Relaxed structures: amorphous SiO2/HfO2 with an oxide layer of 75% Al and 25% Th

Each slab has the added oxide between SiO2 below and HfO2 above. Learned potentials melted, quenched and relaxed it. DFT then relaxed only its middle, for up to 12 steps.

A slab (Al6Hf24O109Si24Th2), relaxed in r2SCAN:
165
Lattice="10.5 0 0 0 10.5 0 0 0 29" pbc="T T F"
O 9.89 1.242 5.413
O 2.17 0.05 5.453
O 4.675 0.869 5.479
O 7.197 1.579 5.656
O 4.207 8.718 5.815
O 5.341 3.475 5.934
Si 0.76 0.581 6.106
Si 3.661 10.243 6.083
Si 5.706 1.906 6.198
O 4.379 6.017 6.192
O 2.787 3.875 6.295
Si 8.631 1.666 6.406
Si 4.265 4.461 6.647
Si 4.683 7.5 6.805
O 0.191 9.733 6.813
O 1.183 1.843 7.031
O 8.65 3.185 6.995
O 0.354 4.46 6.963
O 6.298 7.531 7.067
Si 1.56 3.396 7.242
O 8.454 5.859 7.37
O 8.646 0.603 7.648
Si 9.352 4.511 7.599
O 3.704 10.429 7.708
O 5.608 1.663 7.815
Si 7.62 7.162 7.954
O 8.622 8.437 7.951
Si 9.533 9.768 7.955
O 3.813 7.754 8.161
O 4.452 4.374 8.272
Si 4.726 0.668 8.739
O 2.054 3.38 8.788
O 9.582 4.357 9.195
O 6.979 6.592 9.299
Si 3.238 4.317 9.393
O 2.601 5.812 9.529
O 5.702 10.056 9.505
O 9.969 10.104 9.504
Si 3.34 7.244 9.582
O 3.99 1.39 9.982
O 2.416 8.451 10.075
O 10.489 2.124 10.373
Si 9.812 3.594 10.586
O 4.599 7.076 10.568
Si 6.182 6.783 10.67
Si 10.311 0.547 10.797
O 3.716 3.771 10.821
Si 6.043 9.653 11.043
O 0.335 7.468 11.135
O 6.753 8.201 11.229
O 8.327 3.509 11.26
Si 3.763 2.233 11.391
Si 1.492 8.597 11.379
O 0.221 4.663 11.51
O 6.259 5.401 11.505
O 8.617 6.11 11.467
O 1.025 10.153 11.454
O 7.085 0.19 11.755
Si 10.177 6.183 11.826
Si 7.697 4.83 11.988
O 4.758 9.715 12.024
O 9.413 0.751 12.136
O 2.395 1.838 12.153
O 4.952 2.034 12.487
O 2.294 8.26 12.72
Si 8.212 10.408 12.979
Al 3.887 8.697 13.178
O 9.29 9.162 13.279
O 10.193 6.54 13.445
O 7.801 4.672 13.553
Hf 5.608 0.673 13.764
O 6.84 9.473 13.83
Th 1.348 1.415 14.05
O 7.829 1.093 14.11
O 4.869 7.53 14.062
Si 9.548 7.895 14.212
O 3.813 10.14 14.244
O 9.841 2.962 14.66
O 2.469 3.106 14.689
Al 6.506 8 14.677
O 8.135 7.302 14.779
Th 9.182 4.984 15.227
O 3.602 5.465 15.298
Al 8.867 1.687 15.425
O 0.102 8.101 15.379
O 10.332 0.757 15.707
Si 2.574 4.333 15.707
O 5.412 0.83 15.77
Al 4.194 7.029 15.795
O 1.078 4.981 15.982
Al 3.74 10.09 16.033
O 2.291 0.605 16.187
O 2.936 8.303 16.167
O 7.267 4.822 16.272
O 5.759 7.985 16.267
O 7.985 1.861 16.959
Hf 1.018 8.067 17.129
O 2.796 3.762 17.268
O 9.925 6.165 17.538
Hf 0.799 0.793 17.572
O 4.606 6.255 17.55
O 10.035 9.625 17.623
O 4.582 9.95 17.632
Hf 6.215 1.013 17.732
O 0.019 2.818 17.756
O 5.357 2.906 17.822
Hf 6.162 4.834 17.816
Al 5.897 8.153 18.045
Hf 0.967 4.675 18.073
O 7.036 9.521 18.244
O 1.863 6.63 18.272
O 1.836 9.451 18.377
O 6.981 6.785 18.545
O 2.415 1.375 18.882
O 7.713 4.336 19.01
Hf 8.894 2.689 19.065
Hf 3.684 2.938 19.069
Hf 8.787 6.224 19.185
Hf 8.804 9.871 19.173
O 7.601 1.2 19.348
Hf 3.546 6.217 19.252
Hf 3.465 10.11 19.259
O 4.637 8.122 19.527
O 10.148 0.97 19.568
O 4.862 1.125 19.639
O 2.367 4.495 19.57
O 10.114 4.593 19.678
O 4.899 4.681 19.667
O 9.655 8.037 19.685
O 3.662 2.829 21.31
O 8.913 2.822 21.306
O 3.655 6.338 21.314
O 8.907 6.332 21.307
O 3.653 9.836 21.311
O 8.903 9.833 21.305
O 0.94 2.83 21.498
O 6.19 2.831 21.498
O 0.933 6.332 21.506
O 6.182 6.333 21.508
O 0.931 9.833 21.505
O 6.181 9.831 21.507
Hf 5.069 1.083 21.794
Hf 10.319 1.082 21.791
Hf 5.073 4.58 21.795
Hf 10.324 4.578 21.789
Hf 5.066 8.084 21.799
Hf 10.318 8.083 21.791
Hf 2.406 2.83 22.893
Hf 7.657 2.827 22.889
Hf 2.404 6.332 22.896
Hf 7.657 6.33 22.892
Hf 2.402 9.834 22.895
Hf 7.654 9.831 22.892
O 1.254 1.086 23.32
O 3.697 1.083 23.268
O 6.507 1.084 23.319
O 8.947 1.077 23.264
O 1.26 4.58 23.319
O 3.701 4.581 23.264
O 6.512 4.579 23.319
O 8.951 4.577 23.258
O 1.255 8.083 23.319
O 3.695 8.088 23.271
O 6.507 8.082 23.322
O 8.947 8.082 23.262

A slab (Al6Hf24O109Si24Th2), relaxed in r2SCAN:
165
Lattice="10.5 0 0 0 10.5 0 0 0 29" pbc="T T F"
O 2.688 8.373 5.345
O 8.114 7.74 5.442
O 5.634 8.903 5.385
O 8.917 5.226 5.677
O 0.233 7.231 5.667
O 9.83 2.774 5.89
O 2.514 5.866 6.015
Si 4.132 8.754 6.047
O 7.098 3.295 6.094
Si 9.237 6.753 6.105
O 1.936 1.716 6.166
Si 1.753 7.309 6.193
Si 7.04 8.724 6.189
O 4.945 4.82 6.336
O 4.581 2.198 6.355
Si 8.638 3.799 6.391
O 7.721 10.191 6.408
Si 0.407 1.832 6.717
O 3.812 10.216 6.655
O 10.269 0.332 6.761
Si 5.612 3.394 6.759
Si 3.354 1.25 6.866
Si 3.883 5.871 6.91
O 4.424 7.41 6.935
Si 8.854 0.055 7.521
O 9.16 6.843 7.728
O 6.888 8.104 7.711
O 1.863 7.658 7.812
O 8.757 3.938 8.018
O 0.353 2.418 8.255
O 3.043 1.366 8.435
O 8.46 1.379 8.371
O 5.71 3.415 8.363
O 3.432 5.638 8.465
Si 8.254 7.881 8.583
O 9.001 9.326 8.565
Si 9.342 2.672 8.849
Si 2.546 6.866 9.09
Si 5.233 3.149 9.894
O 3.433 7.963 9.889
Si 3.355 1.734 9.958
O 8.051 7.23 10.023
O 5.027 1.525 10.109
O 3.6 3.384 10.143
O 1.551 6.221 10.219
O 9.213 2.863 10.399
O 2.125 1.028 10.734
O 5.878 8.379 10.767
O 6.187 3.926 11.005
Si 4.307 8.371 11.19
Si 7.188 7.663 11.299
O 10.332 7.684 11.458
Si 0.753 6.365 11.618
O 4.085 9.917 11.573
O 10.399 10.281 11.773
Si 1.247 0.709 12.072
O 6.766 6.35 12.138
O 10.487 5.033 12.151
O 8.082 8.724 12.212
Si 9.745 8.898 12.321
Si 6.239 4.838 12.375
O 4.086 7.379 12.421
Th 9.107 2.68 12.533
O 3.922 1.899 12.645
O 0.708 2.084 12.642
Si 3.804 0.294 12.907
O 4.729 4.764 13.015
O 1.598 6.62 13.043
O 2.209 10.485 13.174
O 7.4 4.299 13.417
O 8.024 1.038 13.517
Al 3.673 3.348 13.511
Al 3.37 6.214 13.481
O 2.428 4.56 13.914
Al 0.619 5.131 13.872
O 10.031 8.801 13.904
O 4.834 10.369 14.049
O 10.113 3.666 14.375
O 9.436 6.252 14.486
Th 6.937 10.086 14.648
Al 7.968 5.175 14.944
Si 9.739 7.756 15.132
O 3.811 2.956 15.202
O 3.753 6.452 15.228
O 6.511 5.4 15.845
O 8.386 8.31 15.804
O 0.935 4.888 15.928
Si 10.209 3.772 16.015
O 5.921 8.534 15.956
O 0.516 7.701 16.105
Hf 2.904 4.669 16.229
O 6.194 1.106 16.272
O 8.751 4.358 16.324
Al 4.637 1.952 16.368
Al 4.514 7.591 16.416
O 0.05 2.451 16.844
O 3.455 8.819 17.175
O 3.499 0.912 17.265
O 5.048 3.432 17.33
O 2.815 6.244 17.617
Hf 7.203 8.223 17.626
O 2.526 3.326 17.705
Hf 6.75 4.737 17.726
Hf 1.644 8.088 17.685
O 8.36 10.064 17.698
O 8.087 6.43 17.825
Hf 1.54 1.504 17.938
O 5.435 6.918 17.871
O 0.986 10.026 17.93
O 7.654 2.883 18.055
Hf 6.89 0.982 18.253
O 5.867 9.601 18.534
O 10.411 4.668 18.861
Hf 4.004 10.13 18.917
O 0.167 7.942 19.093
Hf 4.058 3.148 19.199
Hf 9.677 9.943 19.245
O 0.06 1.43 19.321
O 5.247 1.425 19.278
Hf 9.294 3.075 19.27
O 5.371 4.787 19.331
Hf 4.026 6.34 19.303
Hf 9.408 6.328 19.312
O 3.034 8.272 19.62
O 8.175 8.302 19.647
O 2.737 1.311 19.663
O 8.178 1.093 19.794
O 2.88 4.766 19.818
O 8.042 4.752 19.777
O 4.035 3.012 21.367
O 9.287 3.004 21.369
O 4.042 6.504 21.367
O 9.29 6.507 21.366
O 4.04 10.002 21.369
O 9.29 10.004 21.368
O 1.51 3.005 21.564
O 6.761 3.006 21.563
O 1.516 6.507 21.558
O 6.765 6.507 21.566
O 1.514 10.006 21.564
O 6.764 10.004 21.56
Hf 2.626 1.256 21.853
Hf 7.878 1.256 21.853
Hf 2.629 4.756 21.851
Hf 7.877 4.756 21.852
Hf 2.633 8.256 21.852
Hf 7.882 8.256 21.854
Hf 0.047 6.505 22.948
Hf 0.041 3.004 22.953
Hf 5.29 3.006 22.95
Hf 5.295 6.505 22.952
Hf 0.045 10.003 22.952
Hf 5.297 10.004 22.951
O 4.001 1.261 23.321
O 9.249 1.256 23.325
O 3.998 4.758 23.327
O 9.25 4.758 23.323
O 4.006 8.255 23.326
O 9.256 8.257 23.326
O 1.19 1.254 23.38
O 6.441 1.254 23.376
O 1.191 4.756 23.374
O 6.439 4.754 23.377
O 1.197 8.254 23.375
O 6.447 8.257 23.378

A slab (Al6Hf24O109Si24Th2), relaxed in r2SCAN:
165
Lattice="10.5 0 0 0 10.5 0 0 0 29" pbc="T T F"
O 8.064 9.692 5.341
O 6.904 7.275 5.583
O 8.141 2.042 5.783
O 1.143 9.414 5.846
O 1.685 6.778 5.853
O 9.667 7.594 5.857
O 4.306 6.373 5.979
Si 8.178 8.204 6.047
O 1.596 1.596 6.16
O 2.412 4.269 6.22
Si 8.206 0.493 6.336
Si 0.683 7.931 6.38
O 10.346 3.455 6.535
Si 2.838 5.842 6.506
Si 5.647 7.048 6.635
Si 0.858 0.258 6.728
Si 1.409 3.101 6.793
O 9.749 0.4 6.851
Si 8.802 3.103 6.859
O 8.108 4.556 7.034
O 6.993 0.261 7.431
O 5.395 8.51 7.364
O 7.948 8.412 7.667
O 6.148 6.028 7.783
O 0.767 7.976 8.011
O 2.857 6.079 8.1
Si 6.639 9.309 8.1
O 8.52 2.298 8.256
O 1.36 10.481 8.251
O 1.627 2.932 8.38
Si 7.375 5.182 8.351
O 8.48 6.096 9.092
Si 0.899 9.18 9.101
O 6.852 3.969 9.285
Si 2.087 6.625 9.541
Si 8.151 2.996 9.651
O 0.612 5.887 9.656
O 6.504 9.441 9.691
Si 2.12 2.809 9.901
O 2.043 8.273 9.893
O 3.466 3.702 9.963
O 10.127 9.437 10.016
O 9.35 3.94 10.173
Si 9.604 5.568 10.159
O 2.285 1.256 10.481
O 7.834 1.81 10.689
O 5.299 2.141 10.67
O 2.844 6.129 10.918
Si 4.511 3.466 11.151
O 1.238 3.204 11.261
Si 6.845 9.309 11.258
O 10.288 1.082 11.538
Si 9.87 10.027 11.501
Si 6.52 1.638 11.578
O 9.185 6.209 11.557
O 5.43 4.641 11.711
Si 1.299 1.627 11.789
O 6.651 7.843 11.817
O 8.308 9.805 11.755
O 6.035 0.098 11.972
Si 2.595 6.407 12.501
Al 7.877 6.805 12.499
O 3.775 2.883 12.57
O 0.19 9.338 12.682
O 1.153 6.954 12.875
O 6.603 2.479 12.953
O 3.831 7.336 13.032
O 1.853 1.019 13.193
Al 6.248 4.226 13.213
O 2.687 5.068 13.457
O 7.274 5.555 13.591
O 8.738 7.707 13.76
Si 3.585 3.857 13.907
Al 10.384 6.974 14.044
Th 4.484 0.791 14.063
O 5.427 9.156 14.207
Si 4.092 8.196 14.365
O 2.976 9.404 14.372
Hf 0.963 9.852 14.399
O 5.06 4.08 14.502
O 9.768 5.589 14.891
O 2.943 2.832 15.002
O 0.323 3.207 14.994
Th 7.635 9.247 15.104
O 6.784 0.974 15.202
O 9.644 10.496 15.189
Al 7.952 5.795 15.307
O 0.409 8.056 15.363
O 7.997 4.004 15.626
Si 1.519 2.417 15.672
O 4.145 7.361 15.724
O 6.91 7.233 15.809
O 1.388 0.822 15.888
Al 7.593 2.357 15.923
O 4.198 0.715 16.093
Hf 10.005 4.269 16.518
O 9.083 2.111 16.936
O 8.905 6.083 17.046
O 8.888 9.139 17.14
Hf 10.156 0.315 17.173
O 1.355 2.901 17.243
Hf 5.31 7.123 17.322
O 6.557 2.495 17.409
O 6.46 5.386 17.441
O 0.98 5.754 17.351
O 6.191 9.386 17.395
Hf 10.404 7.515 17.483
O 0.996 9.287 17.514
Hf 5.235 0.792 17.734
Al 5.414 4.034 18.045
O 4.134 5.342 18.004
O 4.252 2.694 18.253
O 3.62 7.801 18.431
O 9.076 4.048 18.66
O 3.657 0.328 18.816
Hf 2.394 5.856 18.808
O 8.973 0.481 18.888
Hf 2.414 2.254 18.901
Hf 8.025 2.322 18.925
Hf 7.905 5.77 18.852
Hf 7.706 9.221 18.869
Hf 2.402 9.281 18.924
O 9.024 7.554 19.074
O 6.468 7.459 19.233
O 1.187 0.66 19.307
O 1.199 7.507 19.34
O 6.531 0.599 19.39
O 6.543 3.979 19.461
O 1.676 4.068 19.459
O 2.459 2.298 21.017
O 7.715 2.295 21.025
O 2.463 5.794 21.017
O 7.714 5.788 21.022
O 2.459 9.291 21.016
O 7.708 9.297 21.024
O 5.184 2.294 21.21
O 10.435 2.298 21.221
O 5.187 5.794 21.218
O 10.436 5.798 21.213
O 5.183 9.297 21.219
O 10.429 9.294 21.208
Hf 1.045 0.544 21.497
Hf 6.299 0.546 21.508
Hf 1.05 4.048 21.502
Hf 6.301 4.043 21.505
Hf 1.049 7.548 21.498
Hf 6.297 7.545 21.505
Hf 3.711 2.294 22.601
Hf 8.963 2.295 22.611
Hf 3.711 5.793 22.604
Hf 8.964 5.794 22.606
Hf 3.708 9.294 22.603
Hf 8.963 9.293 22.605
O 2.412 0.544 22.969
O 4.853 0.549 23.029
O 7.665 0.548 22.984
O 10.107 0.54 23.025
O 2.413 4.049 22.979
O 4.856 4.04 23.024
O 7.666 4.044 22.983
O 10.109 4.049 23.03
O 2.416 7.546 22.974
O 4.857 7.543 23.029
O 7.668 7.544 22.975
O 10.11 7.547 23.026

A slab (Al6Hf24O109Si24Th2), relaxed in r2SCAN:
165
Lattice="10.5 0 0 0 10.5 0 0 0 29" pbc="T T F"
O 3.106 8.949 5.496
O 0.48 10.253 5.525
O 5.95 8.423 5.648
O 4.925 0.256 5.977
O 8.492 9.428 6.084
O 8.967 1.576 6.226
Si 4.584 9.181 6.174
Si 1.683 9.349 6.219
O 7.892 6.78 6.323
Si 9.61 0.079 6.404
Si 7.364 8.308 6.492
O 0.907 7.991 6.613
O 6.48 2.259 6.74
O 8.209 4.13 6.916
O 10.202 5.732 7.035
Si 8.014 2.541 7.148
Si 5.309 1.259 7.181
Si 8.597 5.654 7.266
O 3.987 2.076 7.55
O 2.145 10.183 7.531
Si 0.682 6.831 7.691
O 4.511 8.769 7.768
O 10.131 0.107 7.961
O 2.105 6.207 8.063
O 7.072 8.589 8.075
O 5.833 0.377 8.444
Si 1.116 0.447 8.525
O 1.533 2.036 8.509
O 8.243 2.182 8.72
Si 3.064 2.583 8.748
Si 5.747 9.278 8.714
O 3.358 4.165 8.815
O 8.265 6.064 8.816
O 0.012 7.313 9.096
Si 2.675 5.5 9.383
Si 9.11 7.045 9.874
O 1.23 10.078 9.854
O 3.704 1.999 10.112
O 5.579 8.745 10.212
Si 8.892 2.38 10.255
O 9.585 3.835 10.33
O 1.391 5.074 10.322
O 3.657 6.26 10.36
O 8.54 8.425 10.524
O 10.221 1.499 10.816
O 3.12 8.787 10.954
Si 10.496 4.898 11.132
O 9.501 6.175 11.182
Si 1.613 9.314 11.199
O 7.642 2.279 11.292
Si 4.604 8.578 11.462
Si 3.811 2.551 11.633
O 7.125 10.346 11.601
O 4.129 4.156 11.842
O 0.823 8.062 11.786
Si 3.774 5.728 11.906
Si 8.07 9.075 11.96
Si 0.838 1.457 12.08
O 2.214 2.388 12.076
O 4.992 6.947 12.112
O 5.138 1.781 12.2
Si 6.729 1.305 12.259
O 1.425 10.475 12.313
O 0.374 4.686 12.698
O 7.272 7.874 12.701
O 4.826 9.44 12.763
O 2.737 6.144 13.021
O 9.15 9.529 13.097
O 10.409 1.884 13.343
Si 6.15 6.986 13.382
O 6.572 5.444 13.486
O 7.165 1.204 13.819
O 8.568 3.624 13.806
Th 0.938 7.235 13.8
Al 10.28 3.562 13.894
Si 7.772 4.852 14.413
Al 4.356 8.957 14.361
O 2.61 8.697 14.532
O 8.86 6.095 14.607
O 5.408 7.591 14.646
O 2.072 1.26 14.779
Th 9.043 0.409 14.863
O 0.586 3.658 15.462
Al 2.183 10.219 15.451
O 4.329 10.268 15.518
Al 2.132 2.733 15.578
O 0.379 9.682 15.559
O 3.619 3.575 15.767
O 7.239 4.441 15.85
O 7.206 10.023 15.922
O 0.452 7.079 15.988
Al 5.774 0.554 16.144
Al 9.393 6.388 16.217
O 6.011 2.08 17.074
O 8.804 7.664 17.266
O 2.229 10.213 17.327
O 1.913 2.393 17.384
O 9.107 2.476 17.414
O 9.262 5.118 17.446
Hf 0.401 8.825 17.518
Hf 7.325 3.66 17.649
O 5.585 7.741 17.586
O 2.247 7.78 17.642
O 9.175 10.178 17.59
Hf 3.757 3.801 17.689
O 2.03 4.944 17.667
Hf 0.321 3.676 17.839
O 5.532 4.766 17.77
Hf 7.303 8.976 17.845
O 5.523 10.234 17.769
Hf 3.897 8.851 18.041
Hf 2.065 1.017 18.995
Hf 9.128 1.088 19.039
O 3.914 2.198 18.986
Hf 5.666 1.186 19.142
Hf 2.08 6.342 19.107
Hf 5.598 6.297 19.1
O 0.232 7.44 19.077
Hf 9.029 6.349 19.152
O 0.35 2.215 19.304
O 7.358 2.248 19.29
O 7.437 4.921 19.438
O 7.356 7.494 19.364
O 0.484 10.147 19.389
O 0.272 4.914 19.546
O 3.892 7.463 19.476
O 7.381 10.205 19.507
O 3.779 4.986 19.556
O 3.731 10.195 19.562
O 2.092 0.83 21.188
O 5.594 0.829 21.191
O 9.094 0.83 21.191
O 2.095 6.081 21.197
O 5.594 6.077 21.194
O 9.097 6.081 21.194
O 2.097 3.554 21.386
O 5.596 3.551 21.388
O 9.097 3.554 21.391
O 2.097 8.802 21.389
O 5.597 8.801 21.385
O 9.095 8.802 21.387
Hf 0.346 4.669 21.678
Hf 3.847 4.668 21.676
Hf 7.347 4.666 21.676
Hf 0.345 9.917 21.672
Hf 3.848 9.915 21.671
Hf 7.347 9.917 21.674
Hf 2.096 2.079 22.773
Hf 5.595 2.079 22.777
Hf 9.096 2.079 22.777
Hf 2.095 7.331 22.781
Hf 5.596 7.33 22.778
Hf 9.095 7.33 22.778
O 0.346 0.784 23.144
O 3.846 0.783 23.142
O 7.347 0.783 23.148
O 3.847 6.034 23.15
O 7.346 6.034 23.147
O 0.349 3.224 23.201
O 3.846 3.225 23.201
O 7.345 3.224 23.203
O 0.345 6.035 23.152
O 0.345 8.478 23.201
O 3.847 8.476 23.202
O 7.344 8.475 23.202

A slab (Al6Hf24O109Si24Th2), relaxed in r2SCAN:
165
Lattice="10.5 0 0 0 10.5 0 0 0 29" pbc="T T F"
O 5.563 3.87 5.359
O 8.309 4.967 5.373
O 2.836 3.386 5.593
O 0.028 6.51 5.632
O 0.514 9.245 5.748
O 0.252 3.848 5.856
O 1.137 1.319 6.051
Si 7.028 4.199 6.061
Si 9.777 5.136 6.095
Si 4.324 3.213 6.235
O 6.629 0.207 6.253
O 9.182 0.542 6.272
O 7.637 2.713 6.269
Si 1.472 2.885 6.329
O 4.456 1.588 6.364
O 4.326 9.26 6.412
Si 0.607 7.782 6.462
Si 0.201 0.11 6.583
Si 5.103 0.162 6.805
Si 7.81 1.194 6.769
O 2.194 7.564 6.781
O 6.644 5.121 7.356
Si 3.623 8.075 7.351
O 4.559 6.758 7.565
O 4.365 4.037 7.657
O 9.522 5.233 7.682
O 10.154 7.907 7.786
O 1.792 2.909 7.921
Si 5.218 5.362 8.124
O 0.399 10.289 8.205
O 5.194 0.178 8.413
O 7.838 1.337 8.37
O 9.98 2.169 8.666
O 3.38 8.829 8.777
Si 10.381 8.952 9.018
Si 0.823 2.825 9.202
Si 9.419 4.927 9.228
Si 8.565 2.299 9.428
O 8.177 3.881 9.36
Si 4.184 10.082 9.522
O 0.35 4.29 9.695
O 5.372 5.338 9.679
O 3.444 0.938 10.009
O 9.393 6.318 10.028
O 0.82 8.044 10.08
O 9.288 9.503 10.096
O 1.207 1.902 10.475
O 2.875 3.705 10.744
Si 2.742 2.045 10.947
O 4.883 9.495 10.85
Si 0.07 6.907 10.998
O 8.62 2.033 11.059
Si 5.065 5.803 11.161
O 3.519 6.119 11.444
O 5.968 7.151 11.372
O 1.056 5.812 11.73
O 7.364 9.193 11.704
Si 8.971 9.231 11.69
Si 2.463 4.936 11.787
O 8.764 4.62 11.857
Si 5.845 8.72 11.863
O 9.583 7.697 12.082
O 5.712 4.785 12.19
Si 8.807 3.076 12.331
O 3.142 1.751 12.465
O 9.406 10.157 12.905
Th 7.427 5.821 13.067
O 2.749 4.227 13.244
O 10.106 2.977 13.296
O 7.493 3.121 13.34
O 5.471 8.691 13.398
Si 3.444 2.77 13.707
O 5.027 2.698 14.015
Si 6.546 2.597 14.585
Al 10.275 4.079 14.657
O 8.925 5.314 14.729
O 5.947 6.244 14.768
O 2.7 2.225 15.001
Al 5.548 8.006 14.998
O 7.171 1.212 15.072
Th 8.885 10.146 15.123
O 0.753 5.478 15.313
O 0.332 0.279 15.661
O 10.236 8.144 15.694
O 7.114 8.553 15.737
Al 1.338 1.623 15.818
O 6.621 3.721 15.796
Al 9.766 6.481 15.751
O 4.03 8.162 15.815
O 0.176 2.976 15.947
O 3.758 4.8 16.061
Al 5.477 5.209 16.163
Al 2.189 5.449 16.296
O 5.715 6.702 17.366
O 9.012 6.798 17.383
O 1.931 6.887 17.351
O 1.917 1.778 17.532
O 8.833 1.732 17.617
O 5.325 1.818 17.63
O 8.899 9.479 17.632
O 1.807 4.346 17.712
Hf 3.65 8.293 17.697
O 1.944 9.456 17.691
O 8.872 4.234 17.762
O 5.432 4.29 17.838
Hf 7.157 8.247 17.813
Hf 0.206 8.333 17.765
O 5.432 9.385 17.82
Hf 7.139 2.953 17.948
Hf 0.01 3.007 18.021
Hf 3.678 3.028 17.985
Hf 1.91 0.376 19.185
Hf 5.367 0.399 19.177
Hf 8.871 0.38 19.181
Hf 1.92 5.727 19.241
Hf 5.5 5.725 19.236
Hf 8.938 5.663 19.182
O 3.72 6.809 19.195
O 0.203 6.871 19.269
O 0.156 1.547 19.41
O 7.111 1.548 19.427
O 3.594 1.599 19.418
O 7.249 6.849 19.375
O 3.611 4.282 19.627
O 7.173 4.28 19.645
O 0.139 9.54 19.561
O 7.209 9.53 19.599
O 3.628 9.579 19.625
O 0.16 4.331 19.662
O 1.902 0.195 21.298
O 5.407 0.193 21.297
O 8.905 0.197 21.299
O 1.911 5.446 21.311
O 5.41 5.445 21.311
O 8.913 5.45 21.318
O 1.906 2.919 21.503
O 5.409 2.918 21.5
O 8.909 2.922 21.506
O 1.911 8.166 21.495
O 5.409 8.164 21.496
O 8.91 8.168 21.504
Hf 0.159 4.037 21.799
Hf 3.659 4.034 21.792
Hf 7.158 4.036 21.797
Hf 0.16 9.284 21.78
Hf 3.66 9.282 21.778
Hf 7.158 9.281 21.782
Hf 1.905 1.444 22.886
Hf 5.407 1.444 22.885
Hf 8.906 1.444 22.887
Hf 1.912 6.699 22.893
Hf 5.41 6.697 22.894
Hf 8.912 6.701 22.9
O 3.657 0.151 23.249
O 0.154 0.149 23.255
O 7.155 0.149 23.254
O 0.156 2.59 23.321
O 3.656 2.591 23.315
O 7.155 2.591 23.319
O 0.167 5.403 23.275
O 3.662 5.402 23.266
O 7.16 5.402 23.272
O 0.164 7.847 23.314
O 3.66 7.847 23.314
O 7.158 7.845 23.315

A slab (Al6Hf24O109Si24Th2), relaxed in r2SCAN:
165
Lattice="10.5 0 0 0 10.5 0 0 0 29" pbc="T T F"
O 8.124 0.929 5.369
O 7.974 6.078 5.513
O 0.269 1.223 5.641
O 9.106 3.44 5.57
O 7.489 8.835 5.586
O 5.513 0.102 5.683
Si 9.298 1.867 6.007
Si 7.098 10.354 6.031
O 2.879 0.58 6.181
O 4.642 2.486 6.274
Si 8.251 4.642 6.292
O 5.643 7.14 6.306
Si 7.268 7.373 6.267
O 1.047 9.253 6.446
O 6.774 4.021 6.492
O 4.247 4.987 6.529
Si 1.318 0.357 6.562
Si 4.408 0.924 6.566
O 2.831 7.26 6.625
Si 4.265 6.544 6.949
Si 5.257 3.793 6.96
Si 1.547 7.996 7.352
O 7.22 0.104 7.643
O 9.171 1.807 7.628
O 0.276 7.023 7.635
O 9.016 5.047 7.681
O 8.074 7.434 7.7
O 1.049 0.831 8.099
O 4.71 0.629 8.156
Si 9.333 6.546 8.255
O 5.75 8.758 8.459
O 5.366 3.629 8.573
O 4.401 6.579 8.571
Si 6.03 10.327 8.697
Si 10.263 1.562 8.78
O 2.059 8.61 8.76
O 2.837 3.448 9.133
O 0.259 2.944 9.455
Si 5.172 7.658 9.492
Si 4.282 3.816 9.738
O 9.498 6.441 9.839
O 9.598 0.652 9.954
O 6.387 0.287 10.186
Si 1.647 3.15 10.241
Si 2.571 8.465 10.298
O 6.254 6.922 10.412
O 4.177 8.519 10.416
O 4.03 5.182 10.595
O 4.766 2.798 10.889
O 2.186 7.012 10.886
O 9.487 8.756 10.943
O 1.95 1.834 11.152
O 1.581 4.453 11.2
O 2.051 9.699 11.174
Si 9.398 7.174 11.258
Si 9.447 10.322 11.334
Si 2.71 5.601 11.472
Si 6.635 0.647 11.748
Si 6.537 6.367 11.911
O 8.131 6.57 12.04
Si 1.721 0.506 12.056
O 6.93 2.233 12.088
Si 5.697 3.265 12.118
O 6.279 4.757 12.051
O 8.054 10.475 12.13
O 0.105 6.894 12.3
O 0.11 0.325 12.374
O 5.407 0.269 12.697
O 3.153 5.577 13.022
O 5.774 7.143 13.072
O 2.436 0.617 13.515
O 4.727 3.067 13.453
Si 0.106 7.563 13.758
O 1.2 8.65 14.113
Al 3.918 4.512 14.171
O 9.072 7.915 14.187
Th 4.635 0.895 14.664
O 0.387 6.288 14.819
Al 5.562 6.849 14.765
O 5.467 5.056 14.93
O 9.248 0.043 15.307
O 6.084 9.896 15.311
Th 0.903 0.059 15.434
O 8.303 4.252 15.374
O 2.688 4.37 15.394
O 4.017 7.145 15.493
Hf 8.938 6.247 15.597
O 7.087 7.108 15.614
Hf 7.886 9.195 15.649
Al 6.609 4.045 15.758
Hf 2.194 6.645 15.862
O 2.815 1.477 16.127
O 0.266 2.487 16.067
O 5.794 2.538 16.165
O 9.321 7.929 16.675
O 1.812 8.441 16.683
Hf 2.111 3.191 16.96
Hf 9.304 3.309 17.137
O 9.658 5.333 17.296
O 6.992 4.228 17.6
O 1.972 5.567 17.568
O 7.676 9.668 17.701
O 0.325 10.399 17.84
Al 5.565 3.139 17.921
O 3.955 3.825 17.86
O 3.949 9.664 17.858
O 0.417 3.327 18.396
Al 2.285 8.581 18.391
O 8.765 1.823 18.499
O 6.155 7.076 18.514
Hf 9.635 8.611 18.464
Al 5.064 8.412 18.57
O 2.259 1.775 18.824
O 5.627 1.663 18.873
O 3.591 7.418 18.861
O 0.831 7.594 18.936
Hf 3.695 5.436 19.146
Hf 0.249 5.591 19.118
Hf 7.349 0.457 19.154
Hf 3.79 0.588 19.242
Hf 0.294 1.248 19.232
Hf 7.341 5.677 19.239
O 8.893 7.015 19.346
O 5.545 4.599 19.737
O 5.631 9.687 19.733
O 2.189 9.806 19.744
O 9.027 4.513 19.757
O 9.125 10.082 19.822
O 2.025 4.726 19.861
O 0.315 0.547 21.379
O 3.815 0.554 21.375
O 7.315 0.555 21.377
O 0.319 5.797 21.383
O 3.816 5.806 21.38
O 7.315 5.807 21.383
O 0.317 3.271 21.573
O 3.816 3.28 21.576
O 7.319 3.281 21.571
O 0.316 8.521 21.564
O 3.817 8.528 21.578
O 7.315 8.528 21.576
Hf 2.066 4.393 21.865
Hf 5.567 4.397 21.861
Hf 9.069 4.395 21.864
Hf 2.065 9.642 21.857
Hf 5.565 9.645 21.863
Hf 9.066 9.644 21.858
Hf 0.315 1.804 22.964
Hf 3.815 1.807 22.961
Hf 7.316 1.811 22.96
Hf 0.316 7.059 22.962
Hf 3.815 7.057 22.966
Hf 7.315 7.06 22.967
O 2.064 0.512 23.329
O 5.563 0.517 23.332
O 9.065 0.514 23.331
O 2.068 5.764 23.337
O 5.564 5.766 23.335
O 9.066 5.766 23.335
O 2.064 2.953 23.393
O 5.568 2.957 23.385
O 9.066 2.956 23.39
O 2.061 8.206 23.388
O 5.566 8.208 23.395
O 9.069 8.208 23.387
